Relaxed surfaces of Bi2W4Se5S3Cl3Br3 (P3)

Miller indices refer to the conventional cell with roughly a = 6.6 Å, c = 14.0 Å. A slab's termination, or an adsorbate's site, needn't be the most stable one. Unless it was free, the lattice is the bulk crystal's, which may come from another functional.

A (0001) slab (2 Bi, 3 Br, 3 Cl, 3 S, 5 Se and 4 W atoms), relaxed in r2SCAN with the first 7 atoms held:
20
Lattice="6.6101 0 0 -3.3051 5.7245 0 0 0 25.2484" pbc="T T F"
Se -0.002 1.906 10.723
Se 3.305 1.908 10.687
Se -1.653 4.773 10.723
Se 1.655 4.77 10.723
Br 4.44 0.002 14.497
Br 1.087 1.878 14.497
Br 4.388 3.844 14.497
Se 3.305 1.908 7.37
S -0.001 1.906 7.538
S -1.654 4.772 7.538
S 1.655 4.771 7.538
W 0 0 9.044
W -1.636 2.873 9.04
W 1.636 2.871 9.04
W 0.001 5.705 9.04
Bi 3.305 1.908 16.282
Bi 0 3.816 16.279
Cl -1.1 1.911 17.875
Cl 2.2 3.817 17.875
Cl -1.1 5.722 17.875

A (0001) slab (2 Bi, 3 Br, 3 Cl, 3 S, 5 Se and 4 W atoms), relaxed in r2SCAN with the first 7 atoms held:
20
Lattice="6.6101 0 0 -3.3051 5.7245 0 0 0 24.9451" pbc="T T F"
Cl -1.105 1.915 10.752
Cl 2.199 3.81 10.752
Cl -1.094 5.724 10.752
Se 3.305 1.908 14.222
S 0.001 1.907 14.39
S -1.654 4.77 14.39
S 1.653 4.772 14.39
Br 4.446 0 7.375
Br 1.082 1.874 7.375
Br -2.223 3.851 7.375
Bi 3.305 1.908 9.155
Bi 0 3.816 9.152
W 0 0 15.897
W -1.635 2.872 15.892
W 1.636 2.873 15.892
W -0.001 5.705 15.892
Se 3.305 1.908 17.537
Se 0 1.906 17.576
Se -1.654 4.771 17.576
Se 1.654 4.772 17.576
